Relaxed point defects in SnCaNa2Sr2O6 (Fddd)

Each is one defect in a periodic cell, named by the atoms that it adds and removes. Nearby atoms may have rearranged, and its site needn't be the most stable one. Unless it was free, the lattice is the bulk crystal's, which may come from another functional.

One interstitial H atom (Ca6HNa12O36Sn6Sr12, charge +1), loosely relaxed in r2SCAN:
73
Lattice="0 9.75 0 9.9555 4.875 0 0 4.875 -10.3691" pbc="T T T"
Sr 9.092 13.452 -9.744
Na 2.511 8.571 -9.568
Sr 5.863 8.538 -9.505
Sr 2.567 13.408 -9.542
Na 5.805 13.406 -9.541
Na 9.129 18.262 -9.54
O 2.624 10.965 -9.272
O 5.737 10.97 -9.257
O 5.947 15.796 -9.253
O 9.046 15.822 -9.28
O 2.363 6.123 -9.227
O 9.287 11.016 -9.237
Sn 0.845 5.953 -7.775
Ca 4.181 6.218 -7.768
O 7.495 8.183 -7.782
O 0.747 8.433 -7.755
O 4.135 8.769 -7.775
Sn 4.173 10.958 -7.775
Ca 0.851 11.106 -7.792
Ca 7.501 11.17 -7.765
O 4.185 13.097 -7.778
O 0.844 13.607 -7.78
Sn 7.516 15.819 -7.768
O 7.641 13.622 -7.726
H 9.754 13.365 -7.556
O 2.364 6.113 -6.321
O 5.943 6.065 -6.289
O 2.62 10.962 -6.288
O 5.736 10.951 -6.287
O 9.293 10.994 -6.302
O 9.059 15.828 -6.265
Na 5.833 8.544 -6.03
Sr 9.075 8.537 -6.019
Sr 2.505 8.55 -5.974
Na 2.519 13.388 -6.014
Sr 5.791 13.405 -6.009
Na 9.052 13.473 -5.714
Sr 0.847 10.989 -4.363
Na 0.84 6.096 -4.323
Sr 4.129 6.102 -4.336
Na 7.454 6.101 -4.336
Na 4.177 10.978 -4.341
Sr 7.459 10.968 -4.31
O 0.945 3.654 -4.103
O 0.735 8.547 -4.064
O 4.244 8.536 -4.095
O 7.359 8.518 -4.094
O 4.064 13.39 -4.091
O 7.563 13.421 -4.037
Sn 2.503 3.64 -2.601
O 2.504 5.757 -2.602
O 9.137 5.834 -2.581
O 5.808 6.359 -2.59
Sn 5.802 8.517 -2.603
Ca 9.14 8.465 -2.639
Ca 2.5 8.699 -2.581
O 5.812 10.652 -2.588
O 2.509 11.225 -2.581
O 9.139 11.282 -2.583
Ca 5.803 13.494 -2.576
Sn 9.143 13.42 -2.55
O 0.939 3.644 -1.114
O 4.048 3.649 -1.089
O 4.264 8.526 -1.098
O 7.367 8.518 -1.126
O 0.747 8.561 -1.074
O 7.581 13.404 -1.078
Sr 0.879 6.116 -0.872
Na 7.482 10.991 -0.866
Na 0.848 1.228 -0.825
Na 4.151 6.091 -0.848
Sr 7.46 6.076 -0.827
Sr 4.204 10.982 -0.824

One interstitial H atom (Ca6HNa12O36Sn6Sr12, charge -1), loosely relaxed in r2SCAN:
73
Lattice="0 9.75 0 9.9555 4.875 0 0 4.875 -10.3691" pbc="T T T"
O 2.861 6.243 -9.643
Sr 5.717 8.504 -9.521
Na 2.501 8.685 -9.534
Na 5.808 13.412 -9.532
Sr 2.443 13.474 -9.532
Na 9.039 18.255 -9.525
Sr 9.148 13.364 -9.433
O 8.922 10.903 -9.31
O 5.626 10.988 -9.265
O 2.59 11.078 -9.304
O 5.931 15.834 -9.274
O 8.954 15.871 -9.297
H 2.049 6.403 -9.092
O 7.396 8.277 -7.756
O 0.788 8.822 -7.76
O 4.119 8.895 -7.786
Sn 4.096 11.016 -7.768
Ca 0.79 11.051 -7.775
O 4.124 13.205 -7.776
O 7.425 13.699 -7.76
Sn 7.447 15.843 -7.785
Sn 0.62 5.926 -7.677
Ca 4.165 5.929 -7.75
Ca 7.342 10.836 -7.748
O 0.737 13.49 -7.72
O 5.904 6.099 -6.28
O 2.608 11.018 -6.262
O 5.64 10.99 -6.254
O 8.948 15.853 -6.256
O 9.106 10.914 -6.213
O 2.544 6.045 -6.126
Sr 2.417 8.484 -6.128
Na 9.099 13.485 -6.052
Na 5.728 8.535 -6.019
Sr 9.034 8.469 -5.956
Na 2.466 13.409 -5.992
Sr 5.81 13.394 -5.997
Sr 4.134 6.107 -4.35
Na 7.459 6.096 -4.375
Sr 0.876 10.954 -4.406
Na 4.155 10.95 -4.375
Na 0.832 6.07 -4.289
Sr 7.491 10.996 -4.313
O 0.909 3.651 -4.059
O 0.707 8.541 -4.074
O 4.245 8.523 -4.077
O 7.371 8.484 -4.08
O 4.049 13.404 -4.067
O 7.563 13.46 -4.087
O 5.882 10.584 -2.684
Sn 2.488 3.669 -2.59
O 2.463 5.83 -2.567
O 9.127 5.859 -2.59
O 5.806 6.339 -2.597
Ca 9.119 8.336 -2.559
Ca 2.486 8.492 -2.603
Sn 5.815 8.495 -2.615
O 2.497 11.268 -2.621
O 9.131 11.331 -2.577
Sn 9.116 13.442 -2.586
Ca 5.81 13.67 -2.606
O 0.939 3.642 -1.087
O 4.055 3.729 -1.129
O 4.248 8.528 -1.114
O 7.349 8.514 -1.107
O 0.723 8.571 -1.084
O 7.537 13.41 -1.118
Sr 4.337 11.008 -1.031
Na 0.854 1.229 -0.922
Na 7.494 10.956 -0.851
Sr 0.775 6.087 -0.813
Na 4.109 6.143 -0.816
Sr 7.405 6.093 -0.784

One interstitial H atom (Ca6HNa12O36Sn6Sr12, atomic moments summing to 0.8 μB), loosely relaxed in r2SCAN:
73
Lattice="0 9.75 0 9.9555 4.875 0 0 4.875 -10.3691" pbc="T T T"
Sr 9.108 13.421 -9.709
Sr 2.569 13.397 -9.557
Sr 5.851 8.525 -9.492
Na 2.502 8.556 -9.547
Na 5.815 13.4 -9.529
Na 9.116 18.264 -9.54
O 2.505 6.067 -9.34
O 2.638 10.967 -9.284
O 5.717 10.962 -9.253
O 9.15 10.974 -9.347
O 5.964 15.793 -9.258
O 9.025 15.841 -9.292
Sn 0.854 5.942 -7.778
Ca 4.177 6.147 -7.771
O 7.487 8.195 -7.772
O 0.769 8.826 -7.781
O 4.137 8.77 -7.777
Sn 4.164 10.955 -7.771
Ca 7.511 11.139 -7.758
Ca 0.857 11.165 -7.798
O 4.189 13.105 -7.78
O 0.844 13.582 -7.782
Sn 7.513 15.822 -7.77
O 7.622 13.626 -7.731
H 9.789 13.635 -7.549
O 5.957 6.062 -6.286
O 2.635 10.968 -6.273
O 5.716 10.954 -6.285
O 9.041 15.835 -6.259
O 2.502 6.056 -6.211
O 9.159 10.958 -6.18
Sr 2.479 8.514 -6.025
Na 5.82 8.539 -6.031
Sr 9.077 8.536 -6.009
Na 2.529 13.384 -6.01
Sr 5.796 13.401 -6.013
Na 9.042 13.446 -5.732
Sr 0.856 10.974 -4.397
Na 0.837 6.079 -4.321
Sr 4.139 6.094 -4.326
Na 7.454 6.098 -4.345
Na 4.182 10.969 -4.349
Sr 7.457 10.966 -4.294
O 0.944 3.634 -4.09
O 0.732 8.544 -4.07
O 4.241 8.535 -4.096
O 7.359 8.503 -4.086
O 4.068 13.375 -4.082
O 7.558 13.43 -4.042
Sn 2.504 3.632 -2.595
O 2.5 5.746 -2.59
O 9.138 5.838 -2.595
O 5.811 6.357 -2.59
Ca 9.137 8.378 -2.627
Sn 5.806 8.511 -2.6
Ca 2.501 8.707 -2.59
O 5.814 10.633 -2.586
O 2.507 11.216 -2.593
O 9.14 11.299 -2.573
Sn 9.139 13.421 -2.556
Ca 5.805 13.502 -2.577
O 0.939 3.63 -1.112
O 4.054 3.654 -1.09
O 4.264 8.515 -1.108
O 7.373 8.514 -1.119
O 0.746 8.553 -1.086
O 7.574 13.397 -1.085
Sr 0.866 6.102 -0.866
Na 7.488 10.98 -0.86
Na 0.852 1.211 -0.814
Na 4.145 6.089 -0.843
Sr 7.44 6.068 -0.819
Sr 4.218 10.986 -0.828
